Relaxed point defects in Ba3ScBi3 (Cmce)

Each is one defect in a periodic cell, named by the atoms that it adds and removes. Nearby atoms may have rearranged, and its site needn't be the most stable one. Unless it was free, the lattice is the bulk crystal's, which may come from another functional.

Ag in place of one Sc atom (AgBa24Bi24Sc7, charge -1, atomic moments summing to 0.6 μB), relaxed in r2SCAN+rVV10:
56
Lattice="10.8779 -3.7407 0 0 -14.9628 0 0 -7.4814 -14.4951" pbc="T T T"
Sc 1.778 -18.708 -14.492
Sc 9.024 -14.968 -14.484
Sc 1.824 -11.223 -14.492
Bi 10.861 -13.268 -13.01
Bi 0.056 -17.03 -12.921
Bi 7.325 -23.949 -12.755
Bi 3.499 -20.244 -12.746
Bi 7.382 -16.537 -12.723
Bi 3.464 -12.767 -12.713
Ba 7.155 -20.242 -12.631
Ba 3.823 -16.407 -12.579
Ba 6.995 -12.625 -12.616
Ba 3.78 -8.839 -12.58
Ba 10.783 -24.753 -12.374
Ba 10.871 -17.398 -12.237
Ba 0.028 -17.403 -9.459
Ba 0.006 -9.873 -9.518
Ba 3.874 -20.103 -9.211
Ba 7.046 -16.377 -9.177
Ba 3.846 -12.614 -9.169
Ba 7.027 -8.852 -9.169
Bi 7.412 -20.245 -9.023
Bi 3.519 -16.505 -8.998
Bi 7.383 -12.754 -9.035
Bi 3.494 -9.03 -9.009
Bi 10.872 -9.603 -8.791
Bi 0.021 -13.282 -8.723
Sc 9.053 -18.709 -7.241
Sc 1.865 -14.971 -7.235
Sc 9.025 -11.22 -7.242
Sc 1.845 -7.48 -7.249
Bi 0.019 -16.655 -5.757
Bi 10.873 -12.844 -5.701
Bi 7.419 -17.171 -5.456
Bi 3.511 -13.42 -5.482
Bi 3.505 -5.938 -5.493
Bi 7.383 -9.695 -5.445
Ba 3.884 -17.315 -5.301
Ba 7.03 -13.584 -5.316
Ba 3.837 -9.822 -5.303
Ba 7.043 -6.073 -5.307
Ba 0.031 -12.524 -5.023
Ba 0.012 -5.095 -4.965
Ba 10.874 -5.071 -2.247
Ba 10.77 -12.643 -2.118
Ba 3.76 -13.569 -1.902
Ba 6.968 -9.825 -1.867
Ba 3.839 -6.08 -1.912
Ba 7.174 -17.171 -1.849
Bi 3.44 -9.655 -1.766
Bi 7.385 -5.916 -1.758
Bi 3.514 -2.232 -1.758
Bi 7.313 -13.457 -1.725
Bi 0.044 -12.913 -1.559
Bi 10.863 -9.177 -1.475
Ag 9.166 -14.949 -0.005

Ag in place of one Sc atom (AgBa24Bi24Sc7, charge +1, atomic moments summing to 1.9 μB), relaxed in r2SCAN+rVV10:
56
Lattice="10.8779 -3.7407 0 0 -14.9628 0 0 -7.4814 -14.4951" pbc="T T T"
Sc 9.038 -14.943 -14.482
Sc 1.831 -11.212 -14.476
Bi 10.871 -13.22 -13.029
Bi 0.014 -17.029 -12.929
Bi 7.345 -23.914 -12.785
Bi 3.52 -20.222 -12.755
Bi 7.385 -16.491 -12.708
Bi 3.457 -12.754 -12.7
Ba 7.165 -20.172 -12.604
Ba 3.829 -16.364 -12.58
Ba 6.986 -12.635 -12.605
Ba 3.761 -8.851 -12.548
Ba 10.817 -24.726 -12.349
Ba 10.866 -17.381 -12.212
Ba 10.861 -13.605 -9.527
Ba 0.012 -17.385 -9.44
Ba 3.854 -20.098 -9.176
Ba 7.033 -16.357 -9.156
Ba 3.822 -12.6 -9.161
Ba 7.004 -8.846 -9.136
Bi 7.399 -20.231 -9.019
Bi 3.492 -16.489 -9.009
Bi 7.367 -12.738 -9.031
Bi 3.479 -9.01 -9
Bi 10.856 -9.575 -8.78
Bi 0.005 -13.264 -8.705
Sc 9.042 -18.701 -7.232
Sc 1.843 -14.965 -7.23
Sc 9.016 -11.211 -7.243
Sc 1.825 -7.47 -7.245
Bi 0.004 -16.663 -5.766
Bi 10.857 -12.85 -5.715
Bi 3.497 -13.429 -5.468
Bi 3.492 -5.93 -5.493
Bi 7.408 -17.16 -5.447
Bi 7.374 -9.694 -5.441
Ba 3.863 -17.313 -5.308
Ba 7.031 -13.574 -5.333
Ba 3.826 -9.815 -5.315
Ba 7.035 -6.072 -5.313
Ba 0.018 -12.516 -5.024
Ba 10.873 -8.836 -4.955
Ba 10.865 -5.07 -2.268
Ba 10.78 -12.624 -2.144
Ba 7.159 -17.228 -1.883
Ba 3.753 -13.55 -1.913
Ba 6.978 -9.791 -1.874
Ba 3.828 -6.068 -1.913
Bi 3.425 -9.657 -1.761
Bi 7.384 -5.925 -1.761
Bi 7.317 -13.456 -1.706
Bi 3.538 -2.217 -1.742
Bi 0.004 -12.913 -1.536
Bi 10.872 -9.179 -1.45
Ag 9.151 -14.945 -0.011
Sc 1.764 -11.217 0.001

Ag in place of one Sc atom (AgBa24Bi24Sc7, charge +3, atomic moments summing to 0.5 μB), relaxed in r2SCAN+rVV10:
56
Lattice="10.8779 -3.7407 0 0 -14.9628 0 0 -7.4814 -14.4951" pbc="T T T"
Sc 1.94 -11.216 -14.426
Bi 5.537 -22.499 -14.315
Bi 0.02 -9.575 -12.924
Bi 3.619 -20.387 -12.767
Bi 0.099 -17.216 -12.774
Bi 7.482 -16.542 -12.734
Bi 3.574 -12.795 -12.701
Ba 7.418 -20.03 -12.484
Ba 3.894 -16.449 -12.542
Ba 7.043 -12.916 -12.547
Ba 10.855 -24.789 -12.409
Ba 0.128 -13.708 -12.224
Ba 3.455 -9.083 -12.124
Ba 10.844 -13.688 -9.381
Ba 0.059 -17.502 -9.312
Ba 3.929 -20.148 -9.104
Ba 7.069 -16.405 -9.146
Ba 3.859 -12.697 -9.138
Bi 7.427 -20.352 -8.988
Bi 3.54 -16.574 -9.006
Bi 7.385 -12.73 -9.032
Ba 6.977 -8.91 -8.889
Bi 0.008 -5.973 -8.866
Bi 0.013 -13.37 -8.763
Bi 3.507 -9.13 -8.776
Sc 9.068 -18.769 -7.252
Sc 1.862 -15.028 -7.271
Sc 9.056 -11.246 -7.213
Sc 1.829 -7.475 -7.169
Bi 0.035 -16.628 -5.684
Bi 3.516 -13.415 -5.598
Bi 10.861 -12.863 -5.646
Bi 7.406 -17.173 -5.55
Ba 7.005 -13.605 -5.392
Bi 7.406 -9.734 -5.39
Bi 3.514 -5.929 -5.441
Ba 3.893 -17.296 -5.324
Ba 7.07 -6.082 -5.271
Ba 3.844 -9.826 -5.238
Ba 0.033 -12.549 -5.113
Ba 0.004 -5.073 -5.005
Ba 3.644 -13.36 -2.196
Ba 0.023 -8.798 -2.152
Ba 0.104 -1.371 -2.21
Ba 7.368 -17.29 -2.097
Ba 6.993 -9.738 -1.866
Ba 3.934 -6.076 -1.89
Bi 7.287 -13.425 -1.7
Bi 3.474 -9.641 -1.686
Bi 7.492 -5.916 -1.704
Bi 3.717 -17.061 -1.624
Bi 0.029 -12.949 -1.577
Bi 0.174 -5.358 -1.516
Ag 9.349 -14.752 -0.227
Sc 1.79 -11.267 -0.024
Sc 9.153 -7.518 -0.004

Co in place of one Sc atom (Ba24Bi24CoSc7, atomic moments summing to 3.2 μB), loosely relaxed in r2SCAN+rVV10:
56
Lattice="10.8779 -3.7407 0 0 -14.9628 0 0 -7.4814 -14.4951" pbc="T T T"
Co 8.971 -22.444 -14.493
Bi 10.726 -20.889 -13.032
Bi 0.012 -9.518 -13.017
Bi 7.449 -23.876 -12.828
Bi 3.496 -20.249 -12.749
Bi 7.405 -16.508 -12.73
Bi 3.489 -12.776 -12.724
Ba 7.099 -20.135 -12.579
Ba 3.859 -16.406 -12.596
Ba 7.028 -12.613 -12.604
Ba 3.835 -8.851 -12.569
Ba 10.842 -24.781 -12.316
Ba 0.011 -13.711 -12.26
Ba 0.017 -17.385 -9.492
Ba 0.006 -9.892 -9.523
Ba 3.867 -20.088 -9.185
Ba 7.043 -16.357 -9.175
Ba 3.842 -12.617 -9.169
Ba 7.038 -8.857 -9.171
Bi 7.404 -20.244 -9.026
Bi 3.5 -16.492 -9.03
Bi 7.383 -12.743 -9.038
Bi 3.502 -9.016 -9.02
Bi 10.873 -9.568 -8.764
Bi 0.018 -13.291 -8.739
Sc 1.845 -7.478 -7.253
Sc 9.048 -18.704 -7.249
Sc 1.859 -14.968 -7.24
Sc 9.036 -11.222 -7.248
Bi 0.011 -16.635 -5.749
Bi 0 -9.136 -5.738
Bi 7.404 -17.164 -5.472
Bi 3.505 -13.435 -5.453
Bi 7.384 -9.703 -5.456
Bi 3.501 -5.946 -5.485
Ba 3.865 -17.31 -5.307
Ba 7.04 -13.583 -5.319
Ba 3.841 -9.835 -5.325
Ba 7.044 -6.084 -5.324
Ba 0.021 -12.539 -4.999
Ba 0.006 -5.07 -4.971
Ba 10.831 -12.621 -2.185
Ba 0.018 -1.253 -2.231
Ba 7.101 -17.271 -1.919
Ba 3.839 -13.541 -1.891
Ba 7.023 -9.83 -1.898
Ba 3.855 -6.086 -1.923
Bi 3.467 -9.683 -1.768
Bi 7.408 -5.937 -1.768
Bi 7.448 -13.519 -1.662
Bi 3.52 -2.183 -1.746
Bi 10.724 -16.518 -1.461
Bi 0.014 -5.441 -1.476
Sc 1.776 -11.225 0
Sc 9.062 -7.48 0.001
Sc 1.846 -3.738 0

Co in place of one Sc atom (Ba24Bi24CoSc7, charge +2, atomic moments summing to 3.2 μB), relaxed in r2SCAN+rVV10:
56
Lattice="10.8779 -3.7407 0 0 -14.9628 0 0 -7.4814 -14.4951" pbc="T T T"
Sc 1.798 -18.695 -14.48
Bi 10.685 -20.897 -13.025
Bi 0.025 -9.495 -13.036
Bi 7.467 -23.78 -12.918
Bi 3.478 -20.229 -12.749
Bi 7.435 -16.468 -12.71
Bi 3.514 -12.743 -12.723
Ba 7.087 -20.089 -12.574
Ba 3.91 -16.352 -12.577
Ba 7.041 -12.642 -12.61
Ba 3.804 -8.865 -12.561
Ba 10.86 -24.799 -12.263
Ba 0.038 -13.701 -12.229
Ba 0.019 -17.397 -9.459
Ba 10.867 -13.629 -9.536
Ba 3.849 -20.085 -9.152
Ba 7.043 -16.327 -9.155
Ba 3.831 -12.599 -9.168
Bi 7.371 -12.713 -9.066
Ba 7.009 -8.862 -9.118
Bi 7.399 -20.241 -9.044
Bi 3.497 -16.469 -9.044
Bi 3.488 -8.993 -9.033
Bi 0.009 -13.281 -8.723
Bi 10.853 -9.553 -8.75
Sc 9.043 -18.709 -7.252
Sc 1.824 -7.483 -7.253
Sc 1.856 -14.969 -7.238
Sc 9.027 -11.222 -7.25
Bi 0.001 -16.651 -5.769
Bi 10.852 -12.898 -5.755
Bi 7.4 -17.175 -5.465
Bi 3.488 -5.976 -5.473
Ba 7.021 -13.586 -5.376
Bi 3.492 -13.456 -5.427
Bi 7.373 -9.734 -5.43
Ba 3.847 -17.335 -5.324
Ba 3.835 -9.844 -5.335
Ba 7.035 -6.11 -5.326
Ba 0.011 -12.54 -5.036
Ba 10.869 -8.823 -4.967
Ba 0.024 -1.271 -2.27
Ba 10.852 -12.604 -2.233
Ba 7.082 -17.307 -1.932
Ba 3.858 -13.583 -1.901
Ba 7.05 -9.78 -1.895
Ba 3.851 -6.08 -1.929
Bi 7.409 -5.977 -1.777
Bi 3.521 -2.196 -1.754
Bi 3.484 -9.71 -1.736
Bi 7.466 -13.601 -1.599
Bi 10.706 -16.505 -1.465
Bi 0.024 -5.459 -1.463
Co 9.07 -14.959 -0.006
Sc 9.093 -7.476 -0.004
Sc 1.851 -3.739 0

Co in place of one Sc atom (Ba24Bi24CoSc7, charge +4, atomic moments summing to 3.1 μB), relaxed in r2SCAN+rVV10:
56
Lattice="10.8779 -3.7407 0 0 -14.9628 0 0 -7.4814 -14.4951" pbc="T T T"
Sc 1.779 -18.696 -14.478
Sc 1.862 -11.223 -14.483
Bi 0.033 -9.466 -13.073
Bi 10.647 -20.908 -13.041
Bi 7.459 -23.761 -12.942
Bi 3.452 -20.207 -12.725
Bi 7.45 -16.456 -12.705
Bi 3.5 -12.732 -12.691
Ba 7.07 -20.043 -12.571
Ba 3.896 -16.357 -12.603
Ba 7.037 -12.615 -12.628
Ba 3.798 -8.842 -12.56
Ba 10.862 -24.803 -12.252
Ba 0.039 -13.746 -12.227
Ba 10.872 -13.631 -9.58
Ba 0.018 -17.377 -9.498
Ba 3.838 -20.075 -9.161
Ba 7.055 -16.32 -9.175
Ba 3.828 -12.594 -9.162
Ba 7.031 -8.867 -9.16
Bi 3.483 -16.458 -9.051
Bi 7.389 -12.706 -9.07
Bi 7.408 -20.246 -9.026
Bi 3.5 -8.982 -9.023
Bi 0.013 -13.264 -8.715
Bi 10.863 -9.529 -8.729
Sc 9.058 -18.705 -7.258
Sc 1.844 -14.971 -7.236
Sc 9.035 -11.216 -7.25
Sc 1.819 -7.485 -7.249
Bi -0.001 -16.67 -5.782
Bi 10.846 -12.925 -5.777
Bi 7.401 -17.159 -5.501
Bi 3.472 -5.966 -5.476
Bi 3.482 -13.467 -5.423
Bi 7.369 -9.747 -5.427
Ba 3.828 -17.325 -5.301
Ba 7.029 -13.585 -5.344
Ba 3.815 -9.842 -5.316
Ba 7.036 -6.126 -5.327
Ba 0.007 -12.562 -4.997
Ba 10.857 -8.823 -4.924
Ba 10.875 -12.607 -2.252
Ba 0.043 -1.24 -2.273
Ba 7.105 -17.339 -1.95
Ba 3.85 -13.574 -1.871
Ba 7.056 -9.814 -1.88
Ba 3.857 -6.099 -1.93
Bi 7.433 -6.013 -1.802
Bi 3.48 -9.73 -1.745
Bi 3.536 -2.2 -1.741
Bi 7.487 -13.597 -1.594
Bi 10.701 -16.514 -1.445
Bi 0.041 -5.488 -1.425
Co 9.042 -14.967 -0.015
Sc 9.106 -7.482 0

Co in place of one Sc atom (Ba24Bi24CoSc7, charge -2, atomic moments summing to 1.9 μB), relaxed in r2SCAN+rVV10:
56
Lattice="10.8779 -3.7407 0 0 -14.9628 0 0 -7.4814 -14.4951" pbc="T T T"
Sc 9.008 -14.959 -14.483
Sc 1.828 -11.21 -14.476
Bi 10.833 -20.824 -12.95
Bi 10.856 -13.254 -13.012
Bi 7.373 -23.934 -12.756
Ba 7.163 -20.348 -12.712
Bi 3.47 -20.236 -12.74
Bi 7.376 -16.549 -12.736
Bi 3.462 -12.784 -12.712
Ba 3.816 -16.436 -12.605
Ba 7.01 -12.553 -12.599
Ba 3.84 -8.843 -12.593
Ba 10.736 -24.711 -12.382
Ba 10.842 -17.457 -12.264
Ba 0.024 -17.406 -9.488
Ba 0.009 -9.871 -9.531
Ba 3.875 -20.11 -9.226
Ba 7.046 -16.365 -9.199
Ba 3.863 -12.62 -9.172
Ba 7.059 -8.871 -9.21
Bi 7.41 -20.235 -9.019
Bi 3.515 -16.504 -8.999
Bi 7.395 -12.766 -9.014
Bi 3.509 -9.03 -8.999
Bi 0.009 -5.852 -8.781
Bi 0.027 -13.283 -8.743
Sc 1.857 -7.473 -7.251
Sc 9.052 -18.698 -7.247
Sc 1.859 -14.967 -7.241
Sc 9.032 -11.214 -7.247
Bi 0.017 -16.641 -5.751
Bi 0.011 -9.1 -5.714
Bi 7.42 -17.165 -5.463
Bi 3.512 -13.427 -5.483
Bi 7.386 -9.671 -5.479
Bi 3.511 -5.929 -5.493
Ba 3.894 -17.304 -5.292
Ba 7.049 -13.571 -5.267
Ba 3.846 -9.825 -5.294
Ba 7.045 -6.075 -5.311
Ba 0.018 -12.515 -5.01
Ba 0.007 -5.082 -4.969
Ba 10.875 -5.021 -2.236
Ba 10.744 -12.625 -2.103
Ba 3.827 -13.536 -1.884
Ba 6.985 -9.876 -1.875
Ba 3.844 -6.091 -1.907
Ba 7.17 -17.098 -1.777
Bi 3.435 -9.671 -1.772
Bi 7.386 -5.907 -1.768
Bi 3.506 -2.216 -1.754
Bi 7.382 -13.464 -1.744
Bi 10.837 -16.605 -1.561
Bi 10.869 -9.147 -1.483
Co 9.237 -14.984 -0.06
Sc 1.722 -11.233 0.001

Co in place of one Sc atom (Ba24Bi24CoSc7, charge -1, atomic moments summing to 2.5 μB), relaxed in r2SCAN+rVV10:
56
Lattice="10.8779 -3.7407 0 0 -14.9628 0 0 -7.4814 -14.4951" pbc="T T T"
Co 9.079 -22.438 -14.492
Sc 1.843 -11.219 -14.488
Bi 10.788 -20.85 -12.984
Bi 10.875 -13.278 -13.01
Bi 7.407 -23.887 -12.796
Bi 3.462 -20.227 -12.736
Bi 7.392 -16.522 -12.729
Bi 3.486 -12.777 -12.719
Ba 7.114 -20.223 -12.645
Ba 3.838 -16.411 -12.6
Ba 7.028 -12.562 -12.613
Ba 3.849 -8.849 -12.591
Ba 10.79 -24.786 -12.339
Ba 10.875 -17.455 -12.257
Ba 0.018 -17.396 -9.496
Ba 0.009 -9.888 -9.524
Ba 3.864 -20.102 -9.199
Ba 7.044 -16.348 -9.183
Ba 3.858 -12.614 -9.172
Ba 7.06 -8.866 -9.21
Bi 7.403 -20.232 -9.017
Bi 3.507 -16.494 -9.014
Bi 7.388 -12.753 -9.03
Bi 3.51 -9.019 -9.017
Bi 0.002 -5.84 -8.77
Bi 0.022 -13.288 -8.744
Sc 1.854 -7.478 -7.253
Sc 9.055 -18.702 -7.25
Sc 1.857 -14.966 -7.24
Sc 9.029 -11.22 -7.247
Bi 0.016 -16.636 -5.746
Bi 0.005 -9.121 -5.729
Bi 7.406 -17.171 -5.482
Bi 3.513 -13.439 -5.468
Bi 7.386 -9.692 -5.463
Bi 3.505 -5.936 -5.488
Ba 3.871 -17.31 -5.307
Ba 7.057 -13.573 -5.277
Ba 3.847 -9.828 -5.309
Ba 7.043 -6.093 -5.318
Ba 0.023 -12.532 -4.997
Ba 0.005 -5.073 -4.973
Ba 10.785 -12.616 -2.157
Ba 0.01 -1.253 -2.234
Ba 3.839 -13.543 -1.879
Ba 7.01 -9.874 -1.882
Ba 3.856 -6.096 -1.918
Ba 7.131 -17.173 -1.848
Bi 3.457 -9.688 -1.77
Bi 7.402 -5.92 -1.772
Bi 3.501 -2.202 -1.76
Bi 7.407 -13.514 -1.696
Bi 10.772 -16.558 -1.513
Bi 0.006 -5.421 -1.482
Sc 1.743 -11.226 -0.008
Sc 9.032 -7.482 0

Co in place of one Sc atom (Ba24Bi24CoSc7, charge +1, atomic moments summing to 3.8 μB), loosely relaxed in r2SCAN+rVV10:
56
Lattice="10.8779 -3.7407 0 0 -14.9628 0 0 -7.4814 -14.4951" pbc="T T T"
Co 9.007 -22.443 -14.492
Sc 1.801 -18.703 -14.489
Bi 10.687 -20.919 -13.021
Bi 0.018 -9.513 -13.021
Bi 7.455 -23.834 -12.856
Bi 3.486 -20.247 -12.751
Bi 7.428 -16.512 -12.727
Bi 3.502 -12.768 -12.726
Ba 7.06 -20.095 -12.581
Ba 3.915 -16.374 -12.592
Ba 7.036 -12.634 -12.597
Ba 3.801 -8.856 -12.56
Ba 10.843 -24.79 -12.295
Ba 0.022 -13.709 -12.247
Ba 0.025 -17.406 -9.457
Ba 0.005 -9.894 -9.523
Ba 3.863 -20.082 -9.161
Ba 7.049 -16.351 -9.166
Ba 3.835 -12.609 -9.166
Ba 7.028 -8.857 -9.14
Bi 7.406 -20.251 -9.033
Bi 3.5 -16.479 -9.045
Bi 7.376 -12.734 -9.043
Bi 3.498 -9.011 -9.023
Bi 10.868 -9.572 -8.764
Bi 0.014 -13.292 -8.736
Sc 9.044 -18.707 -7.25
Sc 1.842 -7.478 -7.252
Sc 1.86 -14.967 -7.242
Sc 9.033 -11.223 -7.25
Bi 0.01 -16.635 -5.754
Bi 10.871 -12.875 -5.739
Bi 7.409 -17.161 -5.47
Bi 3.499 -5.949 -5.483
Ba 7.037 -13.591 -5.358
Bi 3.502 -13.447 -5.436
Bi 7.378 -9.717 -5.449
Ba 3.859 -17.324 -5.316
Ba 3.836 -9.836 -5.335
Ba 7.044 -6.084 -5.328
Ba 0.009 -12.525 -5.039
Ba 0.008 -5.069 -4.972
Ba 10.845 -12.615 -2.202
Ba 0.008 -1.26 -2.244
Ba 7.068 -17.306 -1.917
Ba 3.872 -13.561 -1.891
Ba 7.042 -9.795 -1.905
Ba 3.851 -6.084 -1.931
Bi 3.474 -9.696 -1.756
Bi 7.41 -5.94 -1.765
Bi 3.504 -2.175 -1.748
Bi 7.462 -13.557 -1.648
Bi 10.69 -16.485 -1.473
Bi 0.018 -5.447 -1.473
Sc 9.073 -7.478 -0.001
Sc 1.848 -3.741 0.001

Co in place of one Sc atom (Ba24Bi24CoSc7, charge +3, atomic moments summing to 2.6 μB), relaxed in r2SCAN+rVV10:
56
Lattice="10.8779 -3.7407 0 0 -14.9628 0 0 -7.4814 -14.4951" pbc="T T T"
Sc 1.803 -18.698 -14.468
Sc 9.098 -14.959 -14.485
Sc 1.859 -11.218 -14.478
Bi 0.03 -9.472 -13.05
Bi 10.675 -20.9 -13.027
Bi 7.463 -23.786 -12.929
Bi 3.485 -20.228 -12.746
Bi 7.452 -16.463 -12.691
Bi 3.503 -12.735 -12.691
Ba 7.075 -20.066 -12.568
Ba 3.913 -16.361 -12.573
Ba 7.039 -12.636 -12.608
Ba 3.802 -8.851 -12.55
Ba 10.855 -24.795 -12.252
Ba 0.035 -13.723 -12.217
Ba 10.861 -13.628 -9.546
Ba 0.009 -17.391 -9.441
Ba 3.837 -20.087 -9.148
Ba 7.02 -16.317 -9.149
Bi 7.365 -12.711 -9.066
Ba 3.824 -12.582 -9.148
Ba 7.013 -8.859 -9.123
Bi 7.398 -20.239 -9.039
Bi 3.462 -16.471 -9.038
Bi 3.486 -8.986 -9.029
Bi 0 -13.276 -8.711
Bi 10.85 -9.546 -8.731
Sc 9.034 -18.708 -7.252
Sc 1.842 -14.969 -7.226
Sc 9.015 -11.217 -7.243
Sc 1.817 -7.483 -7.242
Bi 10.867 -20.397 -5.768
Bi 10.835 -12.902 -5.754
Bi 7.408 -17.165 -5.475
Bi 3.475 -5.97 -5.464
Ba 7.025 -13.574 -5.354
Bi 3.47 -13.466 -5.407
Bi 7.357 -9.739 -5.416
Ba 3.849 -17.344 -5.315
Ba 3.823 -9.837 -5.317
Ba 7.019 -6.122 -5.328
Ba 0.004 -12.539 -5.035
Ba 10.855 -8.824 -4.94
Ba 0.032 -1.259 -2.264
Ba 10.854 -12.613 -2.221
Ba 7.092 -17.321 -1.938
Ba 3.862 -13.579 -1.878
Ba 7.06 -9.79 -1.888
Ba 3.85 -6.091 -1.931
Bi 7.425 -5.989 -1.783
Bi 3.493 -9.72 -1.72
Bi 3.522 -2.196 -1.746
Bi 7.476 -13.594 -1.593
Bi 10.698 -16.497 -1.458
Bi 0.033 -5.477 -1.426
Co 9.062 -14.956 0

Fe in place of one Sc atom (Ba24Bi24FeSc7, charge -1, atomic moments summing to 3.5 μB), loosely relaxed in r2SCAN+rVV10:
56
Lattice="10.8779 -3.7407 0 0 -14.9628 0 0 -7.4814 -14.4951" pbc="T T T"
Fe 9.037 -22.439 -14.491
Sc 1.844 -11.22 -14.493
Bi 10.786 -20.829 -12.995
Bi 10.877 -13.277 -13.01
Bi 7.42 -23.928 -12.77
Bi 3.483 -20.238 -12.744
Bi 7.387 -16.52 -12.736
Bi 3.479 -12.783 -12.721
Ba 7.105 -20.199 -12.619
Ba 3.828 -16.42 -12.598
Ba 7.02 -12.582 -12.608
Ba 3.865 -8.843 -12.587
Ba 10.808 -24.783 -12.33
Ba 10.876 -17.425 -12.265
Ba 0.02 -17.385 -9.498
Ba 0.013 -9.886 -9.518
Ba 3.872 -20.097 -9.205
Ba 7.043 -16.366 -9.186
Ba 3.852 -12.621 -9.173
Ba 7.052 -8.858 -9.212
Bi 7.407 -20.243 -9.025
Bi 3.503 -16.502 -9.02
Bi 7.39 -12.755 -9.032
Bi 3.507 -9.022 -9.017
Bi 0.003 -5.834 -8.766
Bi 0.021 -13.29 -8.74
Sc 1.854 -7.478 -7.253
Sc 9.047 -18.702 -7.25
Sc 1.862 -14.967 -7.24
Sc 9.035 -11.223 -7.247
Bi 0.014 -16.636 -5.75
Bi 0.008 -9.126 -5.731
Bi 7.409 -17.163 -5.473
Bi 3.507 -13.43 -5.461
Bi 7.388 -9.691 -5.464
Bi 3.503 -5.939 -5.485
Ba 3.876 -17.305 -5.297
Ba 7.048 -13.58 -5.278
Ba 3.841 -9.83 -5.314
Ba 7.045 -6.074 -5.319
Ba 0.022 -12.538 -4.998
Ba 0.011 -5.075 -4.974
Ba 10.796 -12.616 -2.166
Ba 0.018 -1.28 -2.226
Ba 7.119 -17.198 -1.875
Ba 3.842 -13.538 -1.884
Ba 7.005 -9.858 -1.885
Ba 3.853 -6.088 -1.911
Bi 3.451 -9.679 -1.773
Bi 7.401 -5.922 -1.769
Bi 3.514 -2.196 -1.751
Bi 7.414 -13.473 -1.714
Bi 10.774 -16.574 -1.501
Bi 0.006 -5.426 -1.484
Sc 1.732 -11.226 -0.002
Sc 9.038 -7.484 -0.002

Fe in place of one Sc atom (Ba24Bi24FeSc7, charge +1, atomic moments summing to 3.5 μB), loosely relaxed in r2SCAN+rVV10:
56
Lattice="10.8779 -3.7407 0 0 -14.9628 0 0 -7.4814 -14.4951" pbc="T T T"
Fe 9.081 -22.435 -14.489
Sc 1.805 -18.701 -14.489
Bi 10.736 -20.87 -13.027
Bi 0.022 -9.513 -13.025
Bi 7.445 -23.825 -12.895
Bi 3.479 -20.235 -12.739
Bi 7.425 -16.494 -12.715
Bi 3.501 -12.757 -12.724
Ba 7.06 -20.072 -12.55
Ba 3.886 -16.368 -12.578
Ba 7.029 -12.626 -12.622
Ba 3.825 -8.857 -12.573
Ba 10.848 -24.811 -12.265
Ba 0.027 -13.691 -12.24
Ba 0.014 -17.384 -9.473
Ba 10.876 -13.638 -9.527
Ba 3.858 -20.084 -9.16
Ba 7.039 -16.344 -9.163
Ba 3.831 -12.602 -9.17
Ba 7.017 -8.844 -9.152
Bi 7.373 -12.714 -9.062
Bi 7.394 -20.241 -9.017
Bi 3.496 -16.48 -9.035
Bi 3.49 -9.004 -9.032
Bi 0.013 -13.286 -8.732
Bi 10.861 -9.554 -8.745
Sc 1.834 -7.484 -7.252
Sc 9.046 -18.703 -7.25
Sc 1.856 -14.968 -7.241
Sc 9.027 -11.221 -7.248
Bi 0.004 -16.642 -5.76
Bi 10.861 -12.895 -5.756
Bi 7.4 -17.169 -5.475
Bi 3.489 -5.962 -5.479
Bi 3.504 -13.449 -5.443
Bi 7.378 -9.727 -5.432
Ba 3.856 -17.332 -5.322
Ba 7.033 -13.591 -5.344
Ba 3.839 -9.835 -5.334
Ba 7.032 -6.098 -5.327
Ba 0.013 -12.541 -5.025
Ba 0.004 -5.07 -4.97
Ba 0.012 -1.286 -2.251
Ba 10.856 -12.595 -2.234
Ba 7.075 -17.325 -1.937
Ba 3.848 -13.574 -1.896
Ba 7.028 -9.804 -1.883
Ba 3.86 -6.083 -1.932
Bi 3.474 -9.697 -1.759
Bi 7.419 -5.95 -1.777
Bi 3.509 -2.197 -1.763
Bi 7.447 -13.578 -1.611
Bi 10.734 -16.528 -1.465
Bi 0.015 -5.449 -1.47
Sc 9.078 -7.478 0.001
Sc 1.848 -3.741 -0.004

Fe in place of one Sc atom (Ba24Bi24FeSc7, charge +3, atomic moments summing to 2.2 μB), relaxed in r2SCAN+rVV10:
56
Lattice="10.8779 -3.7407 0 0 -14.9628 0 0 -7.4814 -14.4951" pbc="T T T"
Sc 9.105 -14.962 -14.492
Sc 1.861 -11.213 -14.484
Bi 10.694 -20.907 -13.027
Bi 0.035 -9.491 -13.043
Bi 7.438 -23.775 -12.911
Bi 3.476 -20.201 -12.728
Bi 7.459 -16.463 -12.701
Bi 3.52 -12.736 -12.712
Ba 7.051 -20.063 -12.576
Ba 3.935 -16.357 -12.605
Ba 7.057 -12.608 -12.599
Ba 3.803 -8.85 -12.57
Ba 10.849 -24.811 -12.27
Ba 0.045 -13.732 -12.248
Ba 10.861 -13.636 -9.551
Ba 10.874 -21.127 -9.477
Ba 3.83 -20.094 -9.158
Ba 7.052 -16.325 -9.169
Ba 3.825 -12.591 -9.17
Bi 7.364 -12.716 -9.055
Ba 7.027 -8.867 -9.15
Bi 7.39 -20.239 -9.018
Bi 3.48 -16.466 -9.042
Bi 3.49 -8.994 -9.028
Bi 10.876 -17.029 -8.74
Bi 10.846 -9.551 -8.746
Sc 9.048 -18.708 -7.252
Sc 1.816 -7.491 -7.257
Sc 1.831 -14.971 -7.238
Sc 9.021 -11.222 -7.248
Bi 0.001 -16.65 -5.751
Bi 10.851 -12.906 -5.762
Bi 7.388 -17.17 -5.492
Bi 3.479 -5.974 -5.48
Bi 3.477 -13.471 -5.428
Bi 7.362 -9.738 -5.427
Ba 3.824 -17.337 -5.319
Ba 7.033 -13.588 -5.338
Ba 3.822 -9.835 -5.317
Ba 7.031 -6.127 -5.328
Ba 0.003 -12.555 -5.019
Ba 10.859 -8.826 -4.954
Ba 10.867 -12.603 -2.239
Ba 0.038 -1.247 -2.245
Ba 7.101 -17.323 -1.945
Ba 3.872 -13.561 -1.868
Ba 7.061 -9.808 -1.874
Ba 3.853 -6.092 -1.936
Bi 7.421 -5.998 -1.785
Bi 3.497 -9.701 -1.74
Bi 3.532 -2.188 -1.747
Bi 7.455 -13.562 -1.617
Bi 10.736 -16.522 -1.48
Bi 0.043 -5.461 -1.453
Fe 9.074 -14.96 -0.029
Sc 1.81 -11.223 -0.003
